Relaxed structures: P-3m1 BaMg2As2(0001) on F-43m LiZnP(110)

5 cells of BaMg2As2(0001) on 4 of LiZnP(110), with [1-100] along [1-10]; the film is strained by +4.0% and +1.9% in the plane and −1.6% along its normal. The learned potential PET-MAD placed the film on the substrate, for up to three pairs of terminations. DFT then relaxed up to 6 Å on each side of the interface, with the rest of the substrate held and the rest of the film rigid, and the same atoms of each slab alone.

The interface (30 As, 15 Ba, 44 Li, 30 Mg, 44 P and 44 Zn atoms), relaxed in r2SCAN+rVV10:
207
Lattice="-8.0461 0 0 -4.023 -11.3789 0 0 0 57.6" pbc="T T F"
Li -8.044 -5.754 7.199
Li -4.021 -5.754 7.199
Li -8.044 -0.064 7.199
Li -4.021 -0.064 7.199
P -10.056 -9.965 7.39
P -6.033 -9.965 7.39
P -6.033 -4.276 7.39
P -2.01 -4.276 7.39
Zn -8.046 -8.874 7.832
Zn -4.023 -8.874 7.832
Zn -8.046 -3.185 7.832
Zn -4.023 -3.185 7.832
Zn -10.056 -11.332 9.385
Zn -6.033 -11.332 9.385
P -8.045 -7.074 9.385
P -4.022 -7.074 9.385
Zn -6.033 -5.643 9.385
Zn -2.01 -5.643 9.385
P -8.045 -1.385 9.385
P -4.022 -1.385 9.385
Li -10.057 -8.486 9.487
Li -6.034 -8.486 9.487
Li -6.034 -2.797 9.487
Li -2.011 -2.797 9.487
P -10.057 -9.962 11.442
P -6.034 -9.962 11.442
Zn -8.046 -8.547 11.435
Zn -4.023 -8.547 11.435
Li -8.044 -5.697 11.426
Li -4.021 -5.697 11.426
P -6.034 -4.273 11.442
P -2.011 -4.273 11.442
Zn -8.046 -2.858 11.435
Zn -4.023 -2.858 11.435
Li -8.044 -0.007 11.426
Li -4.021 -0.007 11.426
Li -10.058 -8.534 13.43
Li -6.034 -8.534 13.43
P -8.046 -7.112 13.43
P -4.023 -7.112 13.43
Zn -6.034 -5.689 13.43
Zn -2.012 -5.689 13.43
Li -6.035 -2.845 13.43
Li -2.011 -2.845 13.43
P -8.046 -1.422 13.43
P -4.023 -1.422 13.43
Zn -6.035 0 13.43
Zn -2.011 0 13.43
P -10.058 -9.957 15.442
P -6.035 -9.957 15.442
Zn -8.046 -8.534 15.442
Zn -4.023 -8.534 15.442
Li -8.046 -5.689 15.442
Li -4.023 -5.689 15.442
P -6.035 -4.267 15.442
P -2.011 -4.267 15.442
Zn -8.046 -2.845 15.442
Zn -4.023 -2.845 15.442
Li -4.023 0 15.442
Li 0 0 15.442
Li -10.058 -8.534 17.453
Li -6.034 -8.534 17.453
P -8.046 -7.112 17.453
P -4.023 -7.112 17.453
Zn -6.034 -5.689 17.453
Zn -2.012 -5.689 17.453
Li -6.035 -2.845 17.453
Li -2.011 -2.845 17.453
P -8.046 -1.422 17.453
P -4.023 -1.422 17.453
Zn -6.035 0 17.453
Zn -2.011 0 17.453
P -10.058 -9.957 19.465
P -6.035 -9.957 19.465
Zn -8.046 -8.534 19.465
Zn -4.023 -8.534 19.465
Li -8.046 -5.689 19.465
Li -4.023 -5.689 19.465
P -6.035 -4.267 19.465
P -2.011 -4.267 19.465
Zn -8.046 -2.845 19.465
Zn -4.023 -2.845 19.465
Li -4.023 0 19.465
Li 0 0 19.465
Li -10.058 -8.534 21.476
Li -6.034 -8.534 21.476
P -8.046 -7.112 21.476
P -4.023 -7.112 21.476
Zn -6.034 -5.689 21.476
Zn -2.011 -5.689 21.476
Li -6.035 -2.845 21.476
Li -2.011 -2.845 21.476
P -8.046 -1.422 21.476
P -4.023 -1.422 21.476
Zn -6.035 0 21.476
Zn -2.011 0 21.476
P -10.056 -9.951 23.464
P -6.034 -9.973 23.464
Zn -8.041 -8.551 23.47
Zn -4.027 -8.539 23.491
Li -8.04 -5.685 23.464
Li -4.034 -5.701 23.503
P -6.036 -4.268 23.472
P -2.014 -4.262 23.464
Zn -4.041 -2.858 23.488
Zn -8.031 -2.848 23.488
Li -8.038 -0.012 23.498
Li -4.027 -0.017 23.492
Li -10.135 -8.481 25.424
Li -5.967 -8.515 25.425
Zn -10.058 -5.698 25.449
Li -1.964 -2.781 25.414
Zn -10.057 -11.364 25.47
P -8.034 -7.073 25.479
Zn -6.034 -5.658 25.516
Li -6.101 -2.891 25.492
P -4.056 -1.411 25.544
Zn -2.007 -0.043 25.476
P -4.043 -7.066 25.573
P -8.013 -1.405 25.552
Zn -8.037 -8.821 27.029
Zn -4.042 -3.173 27.122
P -1.98 -4.22 27.332
P -6.058 -10.01 27.353
P -10.088 -9.881 27.397
Zn -4.111 -8.655 27.552
P -6.027 -4.353 27.563
Zn -8.028 -2.901 27.569
Li -7.925 -0.145 27.734
Li -8.2 -5.852 27.784
Li -3.772 -5.805 27.757
Li -8.135 -11.339 27.902
Mg -9.702 -8.756 29.691
Mg -5.816 -10.702 29.759
Mg -5.832 -6 29.762
Mg -1.794 -4.103 29.814
Mg -5.633 -1.941 29.885
As -8.313 -1.726 30.034
As -4.349 -8.364 30.23
As -8.406 -6.386 30.413
As -8.36 -10.993 30.619
As -4.319 -4.03 30.826
Ba -11.047 -10.864 32.513
Ba -7.029 -8.573 32.525
Ba -2.99 -6.352 32.552
Ba -7.046 -4.061 32.609
Ba -2.96 -1.768 32.61
As -5.667 -10.875 34.633
As -9.69 -8.599 34.633
As -5.667 -6.323 34.633
As -1.644 -4.048 34.633
As -5.667 -1.772 34.633
Mg -8.344 -10.876 35.421
Mg -4.321 -8.6 35.421
Mg -8.344 -6.324 35.421
Mg -4.321 -4.048 35.421
Mg -8.344 -1.773 35.421
Mg -5.672 -10.878 37.307
Mg -9.695 -8.602 37.307
Mg -5.672 -6.326 37.307
Mg -1.649 -4.05 37.307
Mg -5.672 -1.775 37.307
As -8.35 -10.876 38.096
As -4.326 -8.601 38.096
As -8.35 -6.325 38.096
As -4.326 -4.049 38.096
As -8.35 -1.773 38.096
Ba -11.031 -10.877 40.17
Ba -7.008 -8.601 40.17
Ba -2.985 -6.325 40.17
Ba -7.008 -4.05 40.17
Ba -2.985 -1.774 40.17
As -5.667 -10.875 42.242
As -9.69 -8.599 42.242
As -5.667 -6.323 42.242
As -1.644 -4.048 42.242
As -5.667 -1.772 42.242
Mg -8.344 -10.876 43.029
Mg -4.321 -8.6 43.029
Mg -8.344 -6.324 43.029
Mg -4.321 -4.048 43.029
Mg -8.344 -1.773 43.029
Mg -5.672 -10.878 44.916
Mg -9.695 -8.602 44.916
Mg -5.672 -6.326 44.916
Mg -1.649 -4.05 44.916
Mg -5.672 -1.775 44.916
As -8.35 -10.876 45.704
As -4.326 -8.601 45.704
As -8.35 -6.325 45.704
As -4.326 -4.049 45.704
As -8.35 -1.773 45.704
Ba -11.026 -10.876 47.761
Ba -7.003 -8.601 47.761
Ba -2.98 -6.325 47.761
Ba -7.003 -4.049 47.761
Ba -2.98 -1.773 47.761
As -5.67 -10.88 49.907
As -9.693 -8.604 49.907
As -5.67 -6.329 49.907
As -1.647 -4.053 49.907
As -5.67 -1.777 49.907
Mg -8.347 -10.877 50.441
Mg -4.324 -8.601 50.441
Mg -8.347 -6.325 50.441
Mg -4.324 -4.05 50.441
Mg -8.347 -1.774 50.441

The strained slab of P-3m1 BaMg2As2(0001) alone (30 As, 15 Ba and 30 Mg atoms), relaxed in r2SCAN+rVV10:
75
Lattice="-8.0461 0 0 -4.023 -11.3789 0 0 0 33.6" pbc="T T F"
Mg -5.684 -10.873 6.525
Mg -9.707 -8.597 6.525
Mg -5.684 -6.321 6.525
Mg -1.661 -4.045 6.525
Mg -5.684 -1.77 6.525
As -8.36 -10.874 7.062
As -4.337 -8.598 7.062
As -8.36 -6.322 7.062
As -4.337 -4.046 7.062
As -8.36 -1.771 7.062
Ba -11.045 -10.872 9.208
Ba -7.021 -8.596 9.208
Ba -2.998 -6.32 9.208
Ba -7.021 -4.044 9.208
Ba -2.998 -1.769 9.208
As -5.674 -10.872 11.267
As -9.697 -8.597 11.267
As -5.674 -6.321 11.267
As -1.651 -4.045 11.267
As -5.674 -1.769 11.267
Mg -8.351 -10.873 12.054
Mg -4.328 -8.597 12.054
Mg -8.351 -6.322 12.054
Mg -4.328 -4.046 12.054
Mg -8.351 -1.77 12.054
Mg -5.679 -10.875 13.941
Mg -9.702 -8.599 13.941
Mg -5.679 -6.324 13.941
Mg -1.656 -4.048 13.941
Mg -5.679 -1.772 13.941
As -8.356 -10.874 14.729
As -4.333 -8.598 14.729
As -8.356 -6.322 14.729
As -4.333 -4.046 14.729
As -8.356 -1.771 14.729
Ba -11.037 -10.874 16.803
Ba -7.014 -8.598 16.803
Ba -2.991 -6.323 16.803
Ba -7.014 -4.047 16.803
Ba -2.991 -1.771 16.803
As -5.674 -10.872 18.875
As -9.697 -8.597 18.875
As -5.674 -6.321 18.875
As -1.651 -4.045 18.875
As -5.674 -1.769 18.875
Mg -8.351 -10.873 19.663
Mg -4.328 -8.597 19.663
Mg -8.351 -6.322 19.663
Mg -4.328 -4.046 19.663
Mg -8.351 -1.77 19.663
Mg -5.679 -10.875 21.549
Mg -9.702 -8.599 21.549
Mg -5.679 -6.324 21.549
Mg -1.656 -4.048 21.549
Mg -5.679 -1.772 21.549
As -8.356 -10.874 22.337
As -4.333 -8.598 22.337
As -8.356 -6.322 22.337
As -4.333 -4.046 22.337
As -8.356 -1.771 22.337
Ba -11.032 -10.874 24.395
Ba -7.009 -8.598 24.395
Ba -2.986 -6.322 24.395
Ba -7.009 -4.046 24.395
Ba -2.986 -1.771 24.395
As -5.676 -10.878 26.541
As -9.699 -8.602 26.541
As -5.676 -6.326 26.541
As -1.653 -4.05 26.541
As -5.676 -1.775 26.541
Mg -8.353 -10.874 27.075
Mg -4.33 -8.598 27.075
Mg -8.353 -6.323 27.075
Mg -4.33 -4.047 27.075
Mg -8.353 -1.771 27.075
